Relaxed structures: P4/mmm NbRu(111) on P4/nmm PbClF(001)

2 cells of NbRu(111) on 2 of PbClF(001), with [1-10] along [100]; the film is strained by +1.7% and −4.9% in the plane and +2.8% along its normal. The learned potential PET-MAD placed the film on the substrate, for up to three pairs of terminations. DFT then relaxed up to 6 Å on each side of the interface, with the rest of the substrate held and the rest of the film rigid, and the same atoms of each slab alone.

The interface (12 Cl, 12 F, 14 Nb, 12 Pb and 14 Ru atoms), relaxed in r2SCAN+rVV10:
64
Lattice="4.0876 0 0 0 8.1752 0 0 0 46.08" pbc="T T F"
Cl 2.05 0.005 6.594
Cl 2.05 4.093 6.594
Pb 4.081 2.035 7.68
Pb 4.081 6.123 7.68
F 0.001 0.006 9.176
F 2.046 2.047 9.172
F 0.001 4.093 9.176
F 2.046 6.135 9.172
Pb 2.044 0.002 10.658
Pb 2.044 4.089 10.658
Cl 0 2.044 11.725
Cl 0 6.131 11.725
Cl 2.044 0 13.866
Cl 2.044 4.088 13.866
Pb 0 2.044 14.911
Pb 0 6.131 14.911
F 0 0 16.392
F 2.044 2.044 16.392
F 0 4.088 16.392
F 2.044 6.131 16.392
Pb 2.044 0 17.874
Pb 2.044 4.088 17.874
Cl 0 2.044 18.919
Cl 0 6.131 18.919
Cl 2.044 0 21.06
Cl 2.044 4.088 21.06
Pb 4.086 2.031 22.101
Pb 4.087 6.121 22.101
F 2.045 2.013 23.593
F 0.06 4.082 23.599
F 2.042 6.1 23.592
F 4.025 8.171 23.6
Pb 2 0.005 25.073
Pb 2.085 4.093 25.069
Cl 4.08 2.061 26.023
Cl 0.006 6.145 26.023
Ru 2.9 0.968 27.905
Ru 1.187 5.056 27.906
Nb 1.016 2.507 28.381
Nb 3.071 6.595 28.382
Ru 3.084 3.735 29.558
Ru 1.002 7.822 29.557
Nb 3.066 1.095 30.382
Nb 1.021 5.182 30.382
Ru 1.035 2.42 31.27
Ru 3.051 6.508 31.27
Nb 3.066 3.883 32.275
Nb 1.021 7.971 32.275
Ru 3.065 1.278 33.181
Ru 1.021 5.366 33.181
Nb 1.021 2.738 34.115
Nb 3.065 6.826 34.115
Ru 1.019 0.083 35.076
Ru 3.063 4.171 35.076
Nb 3.063 1.503 35.974
Nb 1.019 5.59 35.974
Ru 1.018 2.996 36.954
Ru 3.062 7.084 36.954
Nb 1.018 0.299 37.965
Nb 3.062 4.387 37.965
Ru 3.061 1.671 38.682
Ru 1.017 5.759 38.682
Nb 1.021 2.981 39.497
Nb 3.065 7.068 39.497

The strained slab of P4/mmm NbRu(111) alone (14 Nb and 14 Ru atoms), relaxed in r2SCAN+rVV10:
28
Lattice="4.0876 0 0 0 8.1752 0 0 0 25.6" pbc="T T F"
Ru 3.063 0.756 7.084
Ru 1.019 4.845 7.083
Nb 1.02 2.234 7.59
Nb 3.063 6.322 7.59
Ru 3.063 3.503 8.579
Ru 1.019 7.591 8.58
Nb 3.063 0.882 9.502
Nb 1.02 4.969 9.501
Ru 3.063 6.329 10.35
Ru 1.02 2.243 10.352
Nb 3.064 3.748 11.385
Nb 1.02 7.835 11.384
Ru 3.063 1.2 12.292
Ru 1.019 5.287 12.292
Nb 1.019 2.66 13.226
Nb 3.063 6.748 13.226
Ru 1.018 0.005 14.187
Ru 3.062 4.093 14.187
Nb 3.061 1.424 15.085
Nb 1.018 5.512 15.085
Ru 1.017 2.918 16.065
Ru 3.06 7.006 16.065
Nb 1.017 0.221 17.076
Nb 3.061 4.308 17.076
Ru 3.06 1.593 17.793
Ru 1.016 5.68 17.793
Nb 1.02 2.902 18.608
Nb 3.064 6.99 18.608

The interface (12 Cl, 12 F, 14 Nb, 12 Pb and 14 Ru atoms), relaxed in r2SCAN+rVV10:
64
Lattice="4.0876 0 0 0 8.1752 0 0 0 48" pbc="T T F"
Cl 2.05 0.005 7.327
Cl 2.05 4.093 7.327
Pb 4.081 2.035 8.413
Pb 4.081 6.123 8.413
F 0.001 0.006 9.909
F 2.046 2.047 9.906
F 0.001 4.093 9.909
F 2.046 6.135 9.906
Pb 2.044 0.002 11.391
Pb 2.044 4.089 11.391
Cl 0 2.044 12.458
Cl 0 6.131 12.458
Cl 2.044 0 14.599
Cl 2.044 4.088 14.599
Pb 0 2.044 15.644
Pb 0 6.131 15.644
F 0 0 17.126
F 2.044 2.044 17.126
F 0 4.088 17.126
F 2.044 6.131 17.126
Pb 2.044 0 18.607
Pb 2.044 4.088 18.607
Cl 0 2.044 19.652
Cl 0 6.131 19.652
Cl 2.044 0 21.793
Cl 2.044 4.088 21.793
Pb 0.007 2.029 22.84
Pb 4.084 6.153 22.847
F 2.07 2.036 24.327
F 0.016 4.095 24.303
F 2.019 6.137 24.335
F 4.085 0.006 24.362
Pb 2.083 4.08 25.74
Pb 2.008 0.005 25.875
Cl 0.082 2.082 26.728
Cl 4.021 6.097 26.733
Nb 0.908 2.455 29.137
Nb 3.131 6.322 29.12
Ru 1.031 7.572 29.955
Ru 3.032 3.766 30.104
Nb 3.034 0.972 30.523
Nb 1.01 5.009 30.993
Ru 0.99 2.266 31.743
Ru 3.051 6.469 31.823
Nb 1 7.981 32.606
Nb 3.041 3.734 32.855
Ru 3.042 1.048 33.485
Ru 1.003 5.441 33.713
Nb 0.998 2.713 34.588
Nb 3.042 6.801 34.588
Ru 0.998 0.086 35.521
Ru 3.042 4.174 35.521
Nb 3.041 1.509 36.417
Nb 0.997 5.597 36.417
Ru 0.996 2.939 37.426
Ru 3.039 7.027 37.426
Nb 0.996 0.197 38.353
Nb 3.04 4.285 38.353
Ru 3.04 1.648 39.128
Ru 0.996 5.735 39.128
Nb 0.995 2.911 40.256
Nb 3.039 6.998 40.256
Ru 0.997 0.341 40.768
Ru 3.041 4.428 40.768

The strained slab of P4/mmm NbRu(111) alone (14 Nb and 14 Ru atoms), relaxed in r2SCAN+rVV10:
28
Lattice="4.0876 0 0 0 8.1752 0 0 0 25.6" pbc="T T F"
Nb 1.032 2.191 6.987
Nb 3.076 6.455 6.981
Ru 3.076 3.44 7.783
Ru 1.033 7.722 7.912
Nb 1.033 4.972 8.341
Nb 3.076 0.83 8.748
Ru 3.076 6.261 9.528
Ru 1.033 2.274 9.586
Nb 3.076 3.804 10.445
Nb 1.033 7.767 10.669
Ru 1.033 5.081 11.289
Ru 3.077 1.27 11.5
Nb 1.032 2.66 12.406
Nb 3.076 6.748 12.406
Ru 1.032 0.033 13.339
Ru 3.076 4.12 13.339
Nb 3.075 1.456 14.236
Nb 1.031 5.544 14.236
Ru 1.03 2.886 15.244
Ru 3.074 6.973 15.244
Nb 1.03 0.144 16.171
Nb 3.074 4.231 16.171
Ru 3.074 1.594 16.946
Ru 1.03 5.682 16.946
Nb 1.03 2.857 18.074
Nb 3.073 6.945 18.074
Ru 1.031 0.287 18.586
Ru 3.075 4.375 18.586
